Relaxed structures: R-3m Ba2PCl(10-14) on Fd-3m Ge(100)

2 cells of Ba2PCl(10-14) on 5 of Ge(100), with [1-210] along [01-3]; the film is strained by −2.5% and −3.7% in the plane and +1.2% along its normal. The learned potential PET-MAD placed the film on the substrate, for up to three pairs of terminations. DFT then relaxed up to 6 Å on each side of the interface, with the rest of the substrate held and the rest of the film rigid, and the same atoms of each slab alone.

The interface (28 Ba, 14 Cl, 80 Ge, 10 H and 14 P atoms), relaxed in r2SCAN+rVV10:
146
Lattice="4.0008 8.0016 0 -8.0016 4.0008 0 0 0 60.48" pbc="T T F"
H -2.807 2.016 7.86
H -1.188 2.007 7.865
H -6.807 6.016 7.86
H -5.189 6.008 7.865
H -2.807 6.016 7.86
H -1.188 6.008 7.865
H 1.194 6.016 7.86
H 2.812 6.008 7.865
H -2.807 10.017 7.86
H -1.188 10.009 7.865
Ge -3.996 2.009 8.804
Ge 0.005 2.009 8.804
Ge -3.996 6.01 8.804
Ge 0.005 6.01 8.804
Ge -3.996 10.011 8.804
Ge 0.003 0.008 10.182
Ge -3.997 4.009 10.182
Ge 0.003 4.009 10.182
Ge -3.997 8.01 10.182
Ge 0.003 8.01 10.182
Ge -5.998 4.005 11.591
Ge -1.997 4.005 11.591
Ge 2.004 4.005 11.591
Ge -1.997 8.006 11.591
Ge 2.004 8.006 11.591
Ge -1.999 2.005 13.012
Ge -6 6.005 13.012
Ge -1.999 6.005 13.012
Ge 2.001 6.005 13.012
Ge -2 10.006 13.012
Ge -4.001 2 14.428
Ge 0 2 14.428
Ge -4.001 6.001 14.428
Ge 0 6.001 14.428
Ge -4.001 10.002 14.428
Ge 0 0 15.843
Ge -4.001 4.001 15.843
Ge 0 4.001 15.843
Ge -4.001 8.002 15.843
Ge 0 8.002 15.843
Ge -6.001 4.001 17.257
Ge -2 4.001 17.257
Ge 2 4.001 17.257
Ge -2 8.002 17.257
Ge 2 8.002 17.257
Ge -2 2 18.672
Ge -6.001 6.001 18.672
Ge -2 6.001 18.672
Ge 2 6.001 18.672
Ge -2 10.002 18.672
Ge -4.001 2 20.086
Ge 0 2 20.086
Ge -4.001 6.001 20.086
Ge 0 6.001 20.086
Ge -4.001 10.002 20.086
Ge 0 0 21.501
Ge -4.001 4.001 21.501
Ge 0 4.001 21.501
Ge -4.001 8.002 21.501
Ge 0 8.002 21.501
Ge -6.001 4.001 22.915
Ge -2 4.001 22.915
Ge 2 4.001 22.915
Ge -2 8.002 22.915
Ge 2 8.002 22.915
Ge -2 2 24.33
Ge -6.001 6.001 24.33
Ge -2 6.001 24.33
Ge 2 6.001 24.33
Ge -2 10.002 24.33
Ge -0.009 2.091 25.74
Ge -4.018 10.007 25.69
Ge -3.993 5.916 25.753
Ge 0.006 6.074 25.765
Ge 0.025 9.981 25.79
Ge -0.034 0.032 27.024
Ge -4.058 7.98 27.027
Ge 0 4.107 27.193
Ge -3.948 3.946 27.293
Ge 0.046 8.027 27.304
Ge -6.111 3.846 28.452
Ge -5.966 7.939 28.54
Ge -2.123 7.958 28.53
Ge 2.187 8.03 28.709
Ge -1.866 4.026 28.818
Ge -6.221 5.846 29.835
Ge -2.965 6.057 29.81
Ge -2.642 9.927 29.946
Ge 2.655 5.918 29.972
Ge -0.746 2.025 30.128
Ba 0.286 8.961 31.459
P 1.625 6.035 32.105
Ba -1.383 4.949 32.33
P -0.891 1.966 32.467
Ba -5.281 7.069 32.623
Ba -3.422 11.222 32.726
Cl -4.328 3.906 32.973
Cl -2.196 7.936 33.1
Ba 1.489 6.167 35.428
Ba -0.593 2.109 35.646
Cl -1.587 5.163 35.797
P -5.702 7.187 35.811
P -3.667 11.183 35.901
Ba -4.717 4.201 36.094
Ba -2.727 8.218 36.133
Cl 0.391 9.112 36.116
Ba -5.559 7.137 39.113
Ba -3.559 11.138 39.113
Cl -0.661 2.172 39.239
P -4.664 4.172 39.239
Cl 1.339 6.173 39.239
P -2.664 8.172 39.239
Ba -1.766 5.205 39.357
Ba 0.235 9.206 39.357
Ba -4.508 4.111 42.416
Ba -2.508 8.112 42.416
P -1.613 5.146 42.542
Cl -5.612 7.148 42.542
P 0.388 9.147 42.542
Cl -3.611 11.149 42.542
Ba -0.715 2.179 42.66
Ba 1.286 6.18 42.66
Ba -1.457 5.086 45.718
Ba 0.544 9.087 45.718
P -0.562 2.12 45.845
Cl -4.561 4.122 45.845
P 1.439 6.121 45.845
Cl -2.56 8.122 45.845
Ba -5.665 7.155 45.963
Ba -3.665 11.156 45.963
Ba -0.432 2.052 49.011
Ba 1.569 6.053 49.011
Cl -1.514 5.098 49.225
P -5.524 7.1 49.16
Cl 0.486 9.099 49.225
P -3.523 11.1 49.16
Ba -4.61 4.142 49.274
Ba -2.609 8.143 49.274
Ba -5.404 7.044 52.292
Ba -3.404 11.045 52.292
Cl -0.535 2.113 52.392
P -4.468 4.075 52.375
Cl 1.465 6.114 52.392
P -2.468 8.075 52.375
Ba -1.667 5.171 52.57
Ba 0.334 9.172 52.57

The strained slab of R-3m Ba2PCl(10-14) alone (28 Ba, 14 Cl and 14 P atoms), relaxed in r2SCAN+rVV10:
56
Lattice="4.0008 8.0016 0 -8.0016 4.0008 0 0 0 33.6" pbc="T T F"
Ba -1.638 5.17 6.791
Ba 0.363 9.17 6.783
P -0.832 2.267 6.983
Cl -4.744 4.222 6.977
P 1.169 6.267 6.982
Cl -2.743 8.224 6.979
Ba -5.895 7.298 7.053
Ba -3.895 11.299 7.054
Ba -0.691 2.194 10.097
Cl -1.782 5.24 10.117
Ba 1.31 6.196 10.096
Cl 0.217 9.241 10.114
P -5.771 7.236 10.212
P -3.77 11.235 10.213
Ba -4.857 4.277 10.333
Ba -2.856 8.278 10.333
Ba -5.626 7.173 13.392
Ba -3.626 11.174 13.392
Cl -0.729 2.208 13.519
P -4.731 4.207 13.518
Cl 1.272 6.209 13.519
P -2.731 8.208 13.518
Ba -1.833 5.241 13.636
Ba 0.167 9.242 13.636
Ba -4.575 4.147 16.695
Ba -2.575 8.148 16.695
P -1.68 5.182 16.821
Cl -5.679 7.184 16.822
P 0.321 9.183 16.821
Cl -3.679 11.184 16.822
Ba -0.782 2.215 16.939
Ba 1.218 6.216 16.939
Ba -1.524 5.122 19.998
Ba 0.477 9.123 19.998
P -0.629 2.156 20.124
Cl -4.628 4.157 20.124
P 1.372 6.157 20.124
Cl -2.627 8.158 20.124
Ba -5.732 7.191 20.242
Ba -3.732 11.192 20.242
Ba -0.499 2.088 23.29
Ba 1.501 6.088 23.29
P -5.591 7.135 23.439
P -3.591 11.136 23.439
Cl -1.581 5.134 23.504
Cl 0.419 9.135 23.504
Ba -4.677 4.177 23.553
Ba -2.676 8.178 23.553
Ba -5.472 7.08 26.571
Ba -3.471 11.081 26.571
Cl -0.603 2.148 26.672
P -4.536 4.111 26.654
Cl 1.398 6.149 26.672
P -2.535 8.111 26.654
Ba -1.734 5.207 26.85
Ba 0.266 9.208 26.85
